Relaxed surfaces of Sr2Pd6Sb (C2/m)

Miller indices refer to the conventional cell with roughly a = 10.3 Å, b = 5.9 Å, c = 6.3 Å, beta = 105.0°. A slab's termination, or an adsorbate's site, needn't be the most stable one. Unless it was free, the lattice is the bulk crystal's, which may come from another functional.

A (001) slab (36 Pd, 6 Sb and 12 Sr atoms), relaxed in r2SCAN:
54
Lattice="5.8317 0 0 0 10.2129 0 0 0 33.6618" pbc="T T F"
Sb 0 10.184 7.903
Sr 0 3.503 8.664
Sr 2.916 8.435 8.808
Pd 1.575 1.066 9.621
Pd 4.257 1.066 9.621
Pd 2.916 3.523 9.694
Pd 1.433 5.943 9.726
Pd 4.399 5.943 9.726
Pd 0 8.346 9.703
Pd 0 0.115 11.732
Pd 1.379 2.562 11.846
Pd 4.452 2.562 11.846
Pd 2.916 5.167 11.845
Pd 1.537 7.615 11.868
Pd 4.294 7.615 11.868
Sr 2.916 0.063 12.699
Sr 0 5.165 12.682
Sb 0 8.626 13.739
Sb 2.916 3.464 13.808
Sr 0 1.794 14.843
Sr 2.916 6.907 14.852
Pd 1.393 4.419 15.747
Pd 4.439 4.419 15.747
Pd 0 6.881 15.724
Pd 1.518 9.525 15.725
Pd 4.314 9.525 15.725
Pd 2.916 1.75 15.767
Pd 1.398 0.938 17.936
Pd 4.434 0.938 17.936
Pd 2.916 3.582 17.938
Pd 1.523 6.044 17.915
Pd 4.309 6.044 17.915
Pd 0 8.713 17.895
Sr 0 3.556 18.81
Sr 2.916 8.669 18.819
Sb 2.916 1.837 19.923
Sb 0 6.999 19.853
Sr 0 0.187 20.963
Sr 2.916 5.299 20.98
Pd 1.379 2.848 21.793
Pd 4.453 2.848 21.793
Pd 0 5.296 21.817
Pd 1.537 7.902 21.816
Pd 4.295 7.902 21.816
Pd 2.916 0.136 21.93
Pd 1.483 4.52 23.936
Pd 4.348 4.52 23.936
Pd 2.916 2.117 23.958
Pd 0 6.94 23.967
Pd 1.341 9.397 24.041
Pd 4.491 9.397 24.041
Sr 0 2.028 24.854
Sr 2.916 6.96 24.998
Sb 2.916 0.279 25.759

A (001) slab (18 Pd, 3 Sb and 6 Sr atoms), relaxed in r2SCAN with the first 11 atoms held:
27
Lattice="5.8317 0 0 -2.9158 5.1064 0 0 0 32.6097" pbc="T T F"
Sr 2.916 0.068 12.735
Sb 2.916 3.488 13.787
Sr 0 1.801 14.839
Pd -1.392 4.425 15.734
Pd 1.392 4.425 15.734
Pd 2.916 1.756 15.752
Pd 1.392 0.931 17.928
Pd 4.44 0.931 17.928
Pd 2.916 3.6 17.91
Sr 0 3.556 18.822
Sb 2.916 1.869 19.875
Sb 0 0.013 7.799
Sr 0 3.425 8.641
Pd 1.546 0.969 9.649
Pd 4.286 0.969 9.649
Pd 2.916 3.381 9.7
Pd 0 0.083 11.794
Pd -1.375 2.54 11.853
Pd 1.375 2.54 11.853
Sr 0 0.207 20.998
Pd 2.916 0.131 21.827
Pd -1.406 2.823 21.821
Pd 1.406 2.823 21.821
Pd 2.916 1.878 23.946
Pd -1.503 4.483 23.96
Pd 1.503 4.483 23.96
Sr 0 1.996 24.806

A (100) slab (18 Pd, 3 Sb and 6 Sr atoms), relaxed in r2SCAN:
27
Lattice="5.8317 0 0 0 6.2988 0 0 0 28.0828" pbc="T T F"
Sr 2.916 4.798 7.576
Pd 1.535 1.652 7.766
Pd 4.296 1.652 7.766
Pd 0 3.854 8.234
Sb 0 6.292 9.042
Pd 0 2.265 10.411
Sr 2.916 1.442 10.453
Pd 1.543 4.64 10.478
Pd 4.289 4.64 10.478
Pd 1.404 2.976 12.667
Pd 4.428 2.976 12.667
Sr 0 6.146 12.66
Pd 2.916 5.28 12.862
Sb 2.916 1.312 14.041
Pd 2.916 3.643 15.221
Sr 0 2.778 15.422
Pd 1.404 5.948 15.416
Pd 4.428 5.948 15.416
Sr 2.916 1.183 17.63
Pd 1.543 4.283 17.605
Pd 4.289 4.283 17.605
Pd 0 0.359 17.672
Sb 0 2.631 19.04
Pd 0 5.069 19.849
Pd 1.535 0.972 20.317
Pd 4.296 0.972 20.317
Sr 2.916 4.125 20.507

A (110) slab (18 Pd, 3 Sb and 6 Sr atoms), relaxed in r2SCAN:
27
Lattice="5.8803 0 0 -1.4057 6.14 0 0 0 29.497" pbc="T T F"
Pd 4.387 4.265 7.922
Sr 1.542 5.478 7.88
Pd 1.589 2.032 9.148
Pd 4.39 1.991 9.23
Sb 0.043 0 9.662
Pd 0.15 4.087 10.297
Pd 2.908 4.088 10.313
Sr 2.952 0.807 11.569
Pd 0.04 1.697 11.764
Pd 1.524 3.779 12.723
Sr 4.495 4.655 12.916
Pd 1.479 1.395 14.164
Pd 4.556 1.38 14.164
Sb 1.583 5.478 14.748
Pd 0.015 3.436 15.333
Pd 3.093 3.421 15.333
Sr 0.076 0.161 16.581
Pd 3.048 1.037 16.774
Pd 4.532 3.119 17.733
Sr 1.62 4.009 17.928
Pd 1.663 0.728 19.184
Pd 4.422 0.729 19.2
Sb 4.528 4.816 19.835
Pd 0.182 2.825 20.267
Pd 2.982 2.784 20.349
Pd 0.184 0.551 21.575
Sr 1.624 5.478 21.617

A (201) slab (18 Pd, 3 Sb and 6 Sr atoms), relaxed in r2SCAN:
27
Lattice="5.8317 0 0 -2.9158 9.071 0 0 0 24.9619" pbc="T T F"
Pd -1.393 6.074 7.85
Pd 1.39 6.074 7.85
Sr 2.915 8.438 8.639
Pd 2.915 4.123 8.954
Sb 2.915 1.523 9.064
Sr -0.001 3.523 9.282
Pd -0.001 8.016 9.378
Pd -1.504 5.96 10.476
Pd 1.502 5.96 10.476
Pd 1.372 0.868 11.105
Pd 4.46 0.869 11.104
Sr 2.916 3.32 12.086
Pd -0.001 7.902 12.209
Sb 0 5.285 12.481
Pd 0.001 2.668 12.753
Sr 2.915 7.25 12.876
Pd 1.544 0.631 13.857
Pd 4.288 0.63 13.857
Pd 1.504 4.61 14.486
Pd 4.329 4.61 14.486
Pd 0.001 2.554 15.584
Sr 0.001 7.047 15.679
Sb 2.917 9.047 15.898
Pd 2.916 6.447 16.007
Sr 2.917 2.133 16.323
Pd -1.39 4.496 17.112
Pd 1.393 4.496 17.112
